Relaxed structures: Fm-3m Al(111) on I41/amd BaCu2O2(100)

8 cells of Al(111) on 1 of BaCu2O2(100), with [10-1] along [010]; the film is strained by +2.9% and +1.2% in the plane and −1.4% along its normal. The learned potential PET-MAD placed the film on the substrate, for up to three pairs of terminations. DFT then relaxed up to 6 Å on each side of the interface, with the rest of the substrate held and the rest of the film rigid, and the same atoms of each slab alone.

The interface (Al48Ba14Cu28O28), relaxed in r2SCAN+rVV10:
118
Lattice="5.6927 0 0 0 10.027 0 0 0 46.08" pbc="T T F"
Cu 0.001 0.517 7.131
Ba 2.846 2.363 7.5
O 5.691 2.365 7.512
Ba 0.003 5.028 7.514
Cu 1.424 8.655 7.529
Cu 4.264 8.655 7.533
O 2.842 4.833 7.674
O 5.691 7.541 7.673
O 2.844 9.768 7.71
Cu 2.846 6.012 9.032
Cu 5.692 1.603 9.251
Cu 4.274 3.699 10.35
O 5.69 0.151 10.432
O 2.845 2.545 10.354
Cu 1.413 3.698 10.35
O 5.691 4.87 10.364
O 2.847 7.3 10.356
Ba 0 7.489 10.399
Ba 2.847 9.96 10.411
Cu 0 1.253 11.854
Cu 2.846 6.267 11.854
O 0 2.403 13.277
Ba 2.846 2.507 13.277
Ba 0 5.013 13.277
O 2.846 5.117 13.277
O 0 7.624 13.277
Cu 1.423 8.774 13.277
Cu 4.269 8.774 13.277
O 2.846 9.923 13.277
Cu 0 1.253 14.7
Cu 2.846 6.267 14.7
Ba 2.846 0 16.123
O 0 0.104 16.123
O 2.846 2.61 16.123
Cu 1.423 3.76 16.123
Cu 4.269 3.76 16.123
O 0 4.91 16.123
O 2.846 7.417 16.123
Ba 0 7.52 16.123
Cu 0 1.253 17.547
Cu 2.846 6.267 17.547
O 0 2.403 18.97
Ba 2.846 2.507 18.97
Ba 0 5.013 18.97
O 2.846 5.117 18.97
O 0 7.624 18.97
Cu 1.423 8.774 18.97
Cu 4.269 8.774 18.97
O 2.846 9.923 18.97
Cu 0.024 1.213 20.343
Cu 2.834 6.167 20.464
O 0.071 0.039 21.733
O 2.863 2.576 21.769
Cu 1.453 3.744 21.778
Cu 4.275 3.732 21.771
O 0.012 4.874 21.777
Ba 2.856 9.887 21.76
O 2.821 7.234 21.946
Ba 5.665 7.537 22.008
Cu 0.04 1.222 23.107
Cu 2.809 6.096 23.353
O 3.458 9.842 24.216
O 0.067 2.471 24.405
Ba 2.845 2.29 24.501
Ba 5.633 4.964 24.504
O 0.249 7.7 24.682
O 2.808 5.061 24.869
Cu 5.143 9.571 25.235
Cu 2.752 9.23 25.837
Cu 0.005 1.828 26.209
Al 0.79 7.782 26.337
Al 2.773 5.303 26.623
Al 1.413 0.31 27.546
Al 4.328 0.303 27.572
Al 3.372 7.701 27.639
Al 4.286 3.236 27.71
Al 1.392 3.253 27.724
Al 5.489 5.762 27.774
Al 1.597 6.85 29.789
Al 0.167 9.315 29.776
Al 2.972 4.367 29.858
Al 2.997 9.341 29.868
Al 1.599 1.791 29.975
Al 4.424 1.787 29.983
Al 0.141 4.281 29.95
Al 4.463 6.854 30
Al 0.166 0.986 32.206
Al 3.013 0.986 32.206
Al 1.59 3.493 32.206
Al 4.436 3.493 32.206
Al 0.166 6 32.206
Al 3.013 6 32.206
Al 1.59 8.506 32.206
Al 4.436 8.506 32.206
Al 1.59 0.151 34.469
Al 4.436 0.151 34.469
Al 0.166 2.657 34.469
Al 3.013 2.657 34.469
Al 1.59 5.164 34.469
Al 4.436 5.164 34.469
Al 0.166 7.671 34.469
Al 3.013 7.671 34.469
Al 1.592 1.812 36.729
Al 4.438 1.812 36.729
Al 0.169 4.318 36.729
Al 3.015 4.318 36.729
Al 1.592 6.825 36.729
Al 4.438 6.825 36.729
Al 0.169 9.332 36.729
Al 3.015 9.332 36.729
Al 0.167 0.967 39.02
Al 3.014 0.967 39.02
Al 1.591 3.474 39.02
Al 4.437 3.474 39.02
Al 0.167 5.981 39.02
Al 3.014 5.981 39.02
Al 1.591 8.487 39.02
Al 4.437 8.487 39.02

The strained slab of Fm-3m Al(111) alone (Al48), relaxed in r2SCAN+rVV10:
48
Lattice="5.6927 0 0 0 10.027 0 0 0 25.6" pbc="T T F"
Al 1.633 0.196 7.118
Al 4.479 0.196 7.118
Al 0.209 2.703 7.118
Al 3.056 2.703 7.118
Al 1.633 5.21 7.118
Al 4.479 5.21 7.118
Al 0.209 7.716 7.118
Al 3.056 7.716 7.118
Al 1.634 1.86 9.409
Al 4.48 1.86 9.409
Al 0.211 4.367 9.409
Al 3.057 4.367 9.409
Al 1.634 6.874 9.409
Al 4.48 6.874 9.409
Al 0.211 9.38 9.409
Al 3.057 9.38 9.409
Al 0.209 1.014 11.668
Al 3.055 1.014 11.668
Al 1.632 3.52 11.668
Al 4.478 3.52 11.668
Al 0.209 6.027 11.668
Al 3.055 6.027 11.668
Al 1.632 8.534 11.668
Al 4.478 8.534 11.668
Al 1.632 0.178 13.931
Al 4.478 0.178 13.931
Al 0.209 2.685 13.931
Al 3.055 2.685 13.931
Al 1.632 5.191 13.931
Al 4.478 5.191 13.931
Al 0.209 7.698 13.931
Al 3.055 7.698 13.931
Al 1.634 1.839 16.191
Al 4.48 1.839 16.191
Al 0.211 4.346 16.191
Al 3.057 4.346 16.191
Al 1.634 6.852 16.191
Al 4.48 6.852 16.191
Al 0.211 9.359 16.191
Al 3.057 9.359 16.191
Al 0.21 0.995 18.482
Al 3.056 0.995 18.482
Al 1.633 3.501 18.482
Al 4.479 3.501 18.482
Al 0.21 6.008 18.482
Al 3.056 6.008 18.482
Al 1.633 8.515 18.482
Al 4.479 8.515 18.482
